Relaxed structures from a DFT study of the aqueous equilibrium [WO2(HPO4)(OH)(H2O)2]⁻ ⇌ [WO2(HPO4)(OH)2(H2O)]²⁻ + H⁺; ligand, in any protonation state: phosphate

They can include metastable forms and fragments. Learned potentials proposed many of the starting structures.

A dissolved species (5 H, 9 O, 1 P and 1 W atoms, charge -2, singlet), relaxed in B3LYP-D4 in a continuum of water:
16
pbc="F F F"
W 0.846 -0.224 -1.242
O 0.481 1.047 0.408
P -0.707 1.271 1.401
O -0.478 2.435 2.319
O -1.945 1.671 0.427
O -1.039 -0.055 2.076
O 1.03 -1.657 -2.228
O 1.38 1.074 -2.278
O -1.111 0.013 -1.526
O -0.101 -1.747 0.341
O 2.468 -0.603 -0.201
H -1.876 1.113 -0.391
H -0.488 -1.2 1.1
H -1.623 -0.81 -1.51
H 2.574 -0.026 0.57
H 0.59 -2.302 0.735

A dissolved species (3 H, 8 O, 1 P and 1 W atoms, charge -2, singlet), relaxed in B3LYP-D4 in a continuum of water:
13
pbc="F F F"
W -0.439 -0.287 1.139
O 1.459 0.158 0.249
P 1.376 -0.919 -0.913
O 2.514 -1.893 -0.928
O 0.016 -1.588 -0.327
O 1.044 -0.239 -2.227
O -2.163 -0.591 1.039
O 0.067 -1.142 2.564
O -0.922 1.095 -0.874
O -0.346 1.509 1.848
H -1.817 0.909 -1.199
H -0.306 0.763 -1.58
H -0.483 2.225 1.207

A dissolved species (1 H, 7 O, 1 P and 1 W atoms, charge -2, singlet), relaxed in B3LYP-D4 in a continuum of water:
10
pbc="F F F"
W 0.766 -0.678 -0.469
O 0.515 1.293 -0.631
P -0.783 1.527 0.325
O -0.855 -0.035 0.68
O -1.962 1.976 -0.487
O -0.418 2.361 1.518
O 0.664 -1.098 -2.158
O 2.447 -0.679 -0.009
O 0.213 -2.341 0.342
H -0.588 -2.327 0.889

A dissolved species (1 H, 7 O, 1 P and 1 W atoms, charge -2, singlet), relaxed in B3LYP-D4 in a continuum of water:
10
pbc="F F F"
W 0.154 -0.265 -1.613
O -0.592 -0.905 0.194
P -0.406 0.369 1.122
O 0.192 1.323 0.084
O 0.796 0.026 2.137
O -1.627 0.754 1.879
O -0.714 0.904 -2.61
O -0.189 -1.826 -2.362
O 1.891 -0.043 -1.822
H 0.496 -0.335 2.989

A dissolved species (5 H, 9 O, 1 P and 1 W atoms, charge -2, singlet), relaxed in B3LYP-D4 in a continuum of water:
16
pbc="F F F"
W -0.918 -0.414 -1.139
O -0.152 1.844 1.757
P 1.131 1.453 0.841
O 0.489 1.027 -0.523
O 1.811 0.238 1.461
O 1.974 2.687 0.716
O -1.68 -1.97 -1.385
O -1.951 0.712 -1.98
O 0.469 -0.747 -2.487
O -1.678 -0.077 0.679
O 0.613 -1.688 0.188
H 1.165 -0.073 -2.511
H -0.874 1.192 1.553
H -1.701 -0.851 1.263
H 1.138 -1.042 0.764
H 0.164 -2.291 0.801

A dissolved species (5 H, 9 O, 1 P and 1 W atoms, charge -2, singlet), relaxed in B3LYP-D4 in a continuum of water:
16
pbc="F F F"
W -0.971 -0.27 -1.033
O 1.922 0.345 1.387
P 1.066 1.546 1.002
O 0.317 1.223 -0.336
O 1.769 2.87 0.958
O -0.141 1.678 2.079
O -1.7 -1.832 -1.329
O -2.08 0.854 -1.775
O 0.392 -0.413 -2.443
O -1.633 -0.158 0.854
O 0.67 -1.577 0.152
H 0.48 -1.287 -2.849
H -0.827 0.995 1.844
H -1.781 -1.01 1.289
H 1.262 -2.035 -0.464
H 1.254 -0.93 0.664

A dissolved species (3 H, 8 O, 1 P and 1 W atoms, charge -2, singlet), relaxed in B3LYP-D4 in a continuum of water:
13
pbc="F F F"
W 0.038 0.452 -1.582
O -0.895 -0.43 0.414
P -0.066 -0.494 1.691
O 0.434 1.002 1.987
O 1.257 -1.331 1.336
O -0.675 -1.055 2.926
O 1.273 -0.797 -1.274
O 0.408 1.027 -3.202
O -1.796 -0.067 -2.006
O 0.34 1.866 -0.538
H 0.482 1.504 1.122
H -2.247 -0.441 -1.232
H 1.447 -1.235 0.358

A dissolved species (1 H, 7 O, 1 P and 1 W atoms, charge -2, singlet), relaxed in B3LYP-D4 in a continuum of water:
10
pbc="F F F"
W 0.59 0.726 -0.228
O -0.251 -1.176 -0.263
P -1.421 -0.938 0.809
O -0.968 0.609 1.03
O -1.208 -1.736 2.062
O -2.783 -1.008 0.181
O 1.752 -0.216 -1.469
O 1.762 1.35 0.898
O 0.048 2.057 -1.21
H 2.477 0.333 -1.81

A dissolved species (3 H, 8 O, 1 P and 1 W atoms, charge -2, singlet), relaxed in B3LYP-D4 in a continuum of water:
13
pbc="F F F"
W -0.599 -0.052 -1.061
O 2.777 -1.675 0.673
P 1.532 -0.871 0.605
O 1.086 -0.451 2.086
O 1.498 0.407 -0.262
O 0.271 -1.609 -0.013
O 0.107 -0.431 -2.623
O -2.192 -0.756 -1.145
O -0.809 1.827 -1.535
O -0.95 0.714 0.903
H 0.24 0.078 1.947
H -1.13 2.356 -0.787
H -1.832 0.462 1.213

A dissolved species (1 H, 7 O, 1 P and 1 W atoms, charge -2, singlet), relaxed in B3LYP-D4 in a continuum of water:
10
pbc="F F F"
W 1.208 1.308 0.197
O -0.29 0.409 -0.599
P -1.375 -0.744 -0.287
O -1.76 -0.668 1.157
O -2.422 -0.686 -1.349
O -0.534 -2.103 -0.565
O 2.066 2.208 -1.052
O 2.31 0.144 0.923
O 0.675 2.428 1.447
H 0.121 -2.296 0.127

A dissolved species (1 H, 7 O, 1 P and 1 W atoms, charge -2, singlet), relaxed in B3LYP-D4 in a continuum of water:
10
pbc="F F F"
W -0.697 -0.706 1.469
O -0.1 -0.734 -0.358
P 0.279 0.291 -1.545
O 1.703 0.891 -1.051
O -0.746 1.381 -1.587
O 0.575 -0.509 -2.769
O -0.354 -2.265 2.215
O -2.429 -0.397 1.559
O 0.145 0.555 2.361
H 1.624 1.494 -0.293

A dissolved species (3 H, 8 O, 1 P and 1 W atoms, charge -2, singlet), relaxed in B3LYP-D4 in a continuum of water:
13
pbc="F F F"
W 1.253 -0.74 0.086
O -2.309 0.373 0.123
P -1.493 0.927 -1.022
O -1.078 2.463 -0.679
O -0.117 0.158 -1.072
O -2.112 0.98 -2.382
O 1.635 -1.936 -1.137
O 2.356 0.619 0.024
O -0.282 -0.957 1.296
O 2.203 -1.567 1.583
H -0.706 2.567 0.213
H -1.127 -0.549 0.973
H 1.776 -2.336 1.993

A dissolved species (5 H, 9 O, 1 P and 1 W atoms, charge -2, singlet), relaxed in B3LYP-D4 in a continuum of water:
16
pbc="F F F"
W -0.154 -1.081 -0.677
O 0.525 1.081 -0.196
P -0.188 2.022 0.767
O -0.245 1.275 2.182
O 0.348 3.397 0.947
O -1.715 2.126 0.279
O -0.078 -1.196 1.351
O 0.11 -0.464 -2.529
O -1.786 -0.376 -0.57
O 1.875 -1.21 -0.556
O -0.44 -2.774 -0.978
H 2.185 -2.111 -0.734
H -1.982 1.233 -0.085
H 0.759 -1.57 1.665
H -0.208 0.277 2.024
H 0.995 -0.628 -2.888

A dissolved species (5 H, 9 O, 1 P and 1 W atoms, charge -2, singlet), relaxed in B3LYP-D4 in a continuum of water:
16
pbc="F F F"
W 0.077 -0.283 -1.154
O -1.073 0.359 0.512
P -0.603 0.9 1.902
O -1.744 1.258 2.808
O 0.438 1.99 1.664
O 0.144 -0.382 2.571
O 1.092 1.308 -0.805
O -1.379 0.616 -2.095
O -0.946 -1.929 -0.865
O 1.299 -1.142 0.23
O 0.934 -0.759 -2.577
H 0.955 1.702 0.11
H -1.354 0.562 -3.062
H -0.668 -2.69 -1.397
H 0.676 -0.827 1.859
H 2.15 -0.684 0.299

A dissolved species (3 H, 8 O, 1 P and 1 W atoms, charge -2, singlet), relaxed in B3LYP-D4 in a continuum of water:
13
pbc="F F F"
W 0.45 -0.677 -1.292
O -0.941 0.927 -0.807
P -0.011 1.743 0.142
O 1.277 0.875 -0.009
O 0.11 3.204 -0.098
O -0.554 1.543 1.641
O 1.718 -1.786 -0.737
O -0.925 -1.725 -1.69
O 1.024 -0.092 -2.848
O -0.444 -1.165 1.158
H 0.194 -1.732 1.621
H -0.64 0.579 1.82
H -1.256 -1.694 1.098

A dissolved species with 12 outer waters (29 H, 21 O, 1 P and 1 W atoms, charge -2, singlet), relaxed in B3LYP-D4 in a continuum of water:
52
pbc="F F F"
W 0.064 -0.152 -1.66
O -0.053 0.654 0.283
P -0.966 0.443 1.518
O -0.729 1.493 2.573
O -2.463 0.655 0.949
O -0.841 -1.002 2.004
O 0.218 -1.301 -2.979
O 0.084 1.411 -2.449
O -1.871 -0.32 -1.42
O -0.014 -2.104 -0.332
O 1.973 -0.266 -1.165
H -2.471 0.297 0.01
H -0.25 -1.863 0.597
H -2.288 -1.227 -1.454
H 2.255 0.069 -0.274
H 0.87 -2.535 -0.305
O 2.966 0.426 1.258
H 2.625 1.274 1.58
H 2.549 -0.249 1.848
O 1.282 1.01 4.392
H 1.593 0.139 4.085
H 0.554 1.218 3.758
O 2.607 -2.877 -0.685
H 2.569 -1.92 -0.934
H 3.16 -2.905 0.11
O -0.165 3.907 1.325
H 0.401 3.702 0.546
H -0.269 3.053 1.807
O -2.61 3.475 -2.476
H -2.646 3.474 -1.487
H -3.33 4.064 -2.744
O 1.324 3.455 -0.995
H 0.877 2.752 -1.517
H 2.211 3.101 -0.829
O 3.622 1.179 -2.827
H 3.033 0.64 -2.246
H 4.519 0.923 -2.567
O -2.843 -2.787 1.406
H -2.139 -2.142 1.664
H -2.581 -3.621 1.823
O -2.699 3.44 0.274
H -2.744 2.494 0.52
H -1.816 3.719 0.616
O -0.947 -3.819 -2.914
H -0.463 -2.961 -2.954
H -0.35 -4.414 -2.436
O -3.018 -2.74 -1.372
H -2.905 -2.878 -0.402
H -2.307 -3.254 -1.817
O 1.702 -1.411 2.871
H 1.961 -2.343 2.847
H 0.758 -1.374 2.572

A dissolved species with 12 outer waters (29 H, 21 O, 1 P and 1 W atoms, charge -2, singlet), relaxed in B3LYP-D4 in a continuum of water:
52
pbc="F F F"
W 1.034 -0.512 -1.595
O 0.483 0.831 -0.05
P -0.823 1.09 0.734
O -0.71 2.308 1.624
O -1.923 1.425 -0.397
O -1.244 -0.181 1.47
O 1.302 -2.005 -2.497
O 1.616 0.755 -2.651
O -0.873 -0.327 -2.044
O 0.097 -1.974 -0.004
O 2.606 -0.71 -0.459
H -1.72 0.827 -1.178
H -0.465 -1.435 0.611
H -1.478 -1.117 -1.994
H 2.901 0.097 0.044
H 0.802 -2.346 0.576
O 0.593 4.387 0.262
H 1.238 3.916 -0.306
H 0.123 3.674 0.747
O 0.816 -0.712 3.314
H 1.223 0.181 3.308
H 0.03 -0.6 2.733
O 1.919 -1.952 -5.197
H 1.701 -1.984 -4.238
H 1.805 -2.865 -5.5
O -0.474 -4.149 -2.37
H 0.207 -3.436 -2.392
H -0.198 -4.728 -1.644
O -2.584 -2.389 -1.85
H -1.926 -3.118 -1.892
H -2.843 -2.28 -0.907
O 3.474 1.525 0.826
H 3.205 2.15 0.116
H 2.866 1.716 1.576
O 1.685 1.954 2.929
H 0.814 2.205 2.532
H 1.861 2.607 3.623
O -3.397 -1.627 0.727
H -2.607 -1.115 1.045
H -3.566 -2.291 1.412
O 2.515 3.033 -1.325
H 2.187 2.285 -1.877
H 3.102 3.546 -1.9
O 2.241 -2.442 1.671
H 1.814 -1.828 2.317
H 2.577 -1.845 0.965
O -3.283 2.554 2.811
H -2.364 2.538 2.467
H -3.779 2.011 2.162
O -4.502 1.026 0.678
H -4.383 0.064 0.81
H -3.692 1.263 0.18

A dissolved species with 12 outer waters (27 H, 20 O, 1 P and 1 W atoms, charge -2, singlet), relaxed in B3LYP-D4 in a continuum of water:
49
pbc="F F F"
W -1.112 0.086 1.143
O 0.794 0.071 0.17
P 0.491 -1.097 -0.854
O 1.424 -2.266 -0.711
O -0.961 -1.41 -0.235
O 0.335 -0.534 -2.255
O -2.871 0.072 1.129
O -0.698 -0.791 2.58
O -1.45 1.288 -1.037
O -0.671 1.849 1.725
H -2.392 1.126 -1.308
H -0.896 0.838 -1.713
H -0.601 2.605 1.086
O 2.986 -0.237 3.069
H 3.918 -0.138 3.313
H 2.675 0.682 2.864
O -1.307 -1.567 -4.146
H -1.557 -0.827 -4.72
H -0.669 -1.18 -3.493
O -4.038 0.569 -1.424
H -3.789 -0.336 -1.734
H -3.99 0.479 -0.453
O -0.352 3.636 -0.289
H -0.859 2.959 -0.796
H -0.828 4.474 -0.392
O 1.48 -1.239 5.157
H 2.039 -0.878 4.427
H 2.06 -1.242 5.932
O 2.183 2.331 -0.363
H 1.455 2.978 -0.453
H 1.703 1.483 -0.187
O 2.592 0.978 -2.845
H 2.561 1.585 -2.075
H 1.759 0.461 -2.75
O 3.919 -1.301 -1.708
H 3.565 -0.487 -2.127
H 3.119 -1.725 -1.331
O 1.131 -3.076 1.975
H 0.555 -2.352 2.282
H 1.291 -2.855 1.031
O -3.032 -1.941 -1.997
H -2.307 -1.803 -1.346
H -2.565 -1.876 -2.861
O 2.031 2.263 2.496
H 2.29 2.41 1.561
H 1.067 2.098 2.42
O -4.401 -2.279 0.648
H -4.19 -2.404 -0.292
H -3.887 -1.48 0.887

A dissolved species with 12 outer waters (27 H, 20 O, 1 P and 1 W atoms, charge -2, singlet), relaxed in B3LYP-D4 in a continuum of water:
49
pbc="F F F"
W 0.306 0.335 0.953
O 1.983 1.295 0.065
P 2.284 0.206 -1.037
O 3.663 -0.38 -0.993
O 1.175 -0.825 -0.469
O 1.831 0.708 -2.402
O -1.232 -0.532 0.861
O 1.037 -0.292 2.397
O -0.573 1.312 -1.197
O -0.193 2.05 1.6
H -1.293 0.72 -1.515
H 0.152 1.236 -1.863
H -0.576 2.758 0.998
O -2.62 1.975 3.111
H -2.848 1.02 3.146
H -1.723 1.985 2.719
O -2.883 -0.81 3.003
H -2.377 -0.839 2.156
H -3.652 -1.387 2.883
O -1.348 3.725 -0.106
H -1.183 3.007 -0.755
H -2.279 3.584 0.194
O 3.865 0.911 -4.264
H 4.201 0.001 -4.227
H 3.137 0.905 -3.597
O -3.835 3.195 0.979
H -4.308 2.525 0.462
H -3.479 2.707 1.766
O -0.599 -0.975 4.6
H 0.033 -0.793 3.874
H -1.468 -1.01 4.142
O 3.461 -4.589 -2.014
H 3.641 -3.71 -2.431
H 4.335 -4.992 -1.905
O -2.445 -0.686 -1.559
H -3.407 -0.599 -1.619
H -2.229 -0.732 -0.597
O 3.859 -2.117 -3.171
H 2.968 -1.96 -3.563
H 3.874 -1.512 -2.392
O 1.28 -1.43 -4.075
H 0.659 -1.924 -3.493
H 1.428 -0.598 -3.568
O -0.641 1.369 6.058
H -0.105 1.203 6.847
H -0.614 0.519 5.554
O -0.325 -2.523 -2.059
H 0.234 -1.993 -1.447
H -1.175 -2.04 -2.051
